Relaxed surfaces of HfTi2N3 (P63/mmc)

Miller indices refer to the conventional cell with roughly a = 3.1 Å, c = 30.2 Å. A slab's termination, or an adsorbate's site, needn't be the most stable one. Unless it was free, the lattice is the bulk crystal's, which may come from another functional.

A (10-13) slab with H added as an adsorbate (HHf24N72Ti48), relaxed in r2SCAN with the first 114 atoms held:
145
Lattice="6.1211 0 0 1.5303 31.3601 0 0 0 27.0867" pbc="T T F"
N 1.53 21.248 6.544
N 4.591 21.248 6.544
N 3.061 24.493 6.49
N 6.121 24.493 6.49
Hf 3.061 19.758 6.927
Hf 6.121 19.758 6.927
Hf 3.061 22.621 7.268
Hf 6.121 22.621 7.268
N 1.53 18.21 7.351
N 4.591 18.21 7.351
Ti 1.53 25.17 7.481
Ti 4.591 25.17 7.481
Ti 3.061 16.849 8.095
Ti 6.121 16.849 8.095
N 1.53 15.402 8.505
N 4.591 15.402 8.505
N 3.061 26.237 8.635
N 6.121 26.237 8.635
N 1.53 23.522 8.697
N 4.591 23.522 8.697
N 3.061 20.589 8.933
N 6.121 20.589 8.933
Ti 3.061 14.089 9.213
Ti 6.121 14.089 9.213
Hf 1.53 19.031 9.452
Hf 4.591 19.031 9.452
N 1.53 12.656 9.607
N 4.591 12.656 9.607
Ti 1.53 27.076 9.734
Ti 4.591 27.076 9.734
N 3.061 17.537 9.973
N 6.121 17.537 9.973
Ti 3.061 24.482 9.967
Ti 6.121 24.482 9.967
Ti 3.061 11.283 10.161
Ti 6.121 11.283 10.161
Hf 1.53 21.849 10.19
Hf 4.591 21.849 10.19
Ti 1.53 16.174 10.529
Ti 4.591 16.174 10.529
N 1.53 9.879 10.706
N 4.591 9.879 10.706
N 3.061 28 10.889
N 6.121 28 10.889
N 3.061 14.761 11.072
N 6.121 14.761 11.072
N 1.53 25.447 11.133
N 4.591 25.447 11.133
Ti 3.061 8.466 11.249
Ti 6.121 8.466 11.249
N 3.061 22.895 11.378
N 6.121 22.895 11.378
N 1.53 19.992 11.53
N 4.591 19.992 11.53
Hf 3.061 2.791 11.588
Hf 6.121 2.791 11.588
Ti 1.53 13.356 11.618
Ti 4.591 13.356 11.618
Ti 1.53 0.158 11.811
Ti 4.591 0.158 11.811
N 1.53 7.103 11.805
N 4.591 7.103 11.805
Hf 3.061 18.359 12.016
Hf 6.121 18.359 12.016
Ti 1.53 28.924 12.045
Ti 4.591 28.924 12.045
N 3.061 11.984 12.171
N 6.121 11.984 12.171
Hf 3.061 5.609 12.327
Hf 6.121 5.609 12.327
Ti 3.061 26.403 12.298
Ti 6.121 26.403 12.298
N 1.53 16.865 12.537
N 4.591 16.865 12.537
Ti 1.53 23.81 12.531
Ti 4.591 23.81 12.531
Ti 1.53 10.611 12.725
Ti 4.591 10.611 12.725
N 1.53 3.976 12.812
N 4.591 3.976 12.812
Hf 3.061 21.177 12.754
Hf 6.121 21.177 12.754
N 3.061 1.073 12.965
N 6.121 1.073 12.965
Ti 3.061 15.502 13.093
Ti 6.121 15.502 13.093
N 3.061 29.881 13.209
N 6.121 29.881 13.209
N 3.061 9.207 13.27
N 6.121 9.207 13.27
N 1.53 27.328 13.453
N 4.591 27.328 13.453
N 1.53 14.089 13.636
N 4.591 14.089 13.636
N 3.061 24.775 13.697
N 6.121 24.775 13.697
Ti 1.53 7.794 13.813
Ti 4.591 7.794 13.813
Hf 1.53 2.119 14.152
Hf 4.591 2.119 14.152
Ti 3.061 12.684 14.181
Ti 6.121 12.684 14.181
N 3.061 6.43 14.369
N 6.121 6.43 14.369
Ti 1.53 30.846 14.375
Ti 4.591 30.846 14.375
Ti 3.061 28.252 14.609
Ti 6.121 28.252 14.609
N 1.53 11.312 14.735
N 4.591 11.312 14.735
Hf 1.53 4.937 14.891
Hf 4.591 4.937 14.891
Ti 1.53 25.731 14.861
Ti 4.591 25.731 14.861
Ti 3.06 9.885 15.128
Ti 6.121 9.885 15.128
N 3.061 3.381 15.406
N 6.121 3.381 15.406
N 1.53 0.503 15.64
N 4.591 0.486 15.65
N 1.53 8.573 15.835
N 4.591 8.573 15.836
N 1.532 29.177 15.797
N 4.589 29.177 15.797
N 3.061 26.523 16.003
N 6.121 26.566 15.969
Ti 3.061 7.137 16.24
Ti 6.121 7.136 16.24
Hf 3.058 1.394 17.025
Hf 6.125 1.394 17.025
N 1.53 5.772 16.986
N 4.59 5.772 16.987
Ti 1.581 27.612 17.003
Ti 4.541 27.613 17.003
Ti 6.122 30.145 17.19
Ti 3.061 30.081 17.268
Hf 3.06 4.238 17.423
Hf 6.121 4.238 17.423
N 1.531 2.767 17.791
N 4.591 2.766 17.785
N 3.061 28.354 18.031
N 4.614 30.992 17.986
N 7.627 30.992 17.986
N 6.12 28.3 18.106
H 6.116 28.522 19.099
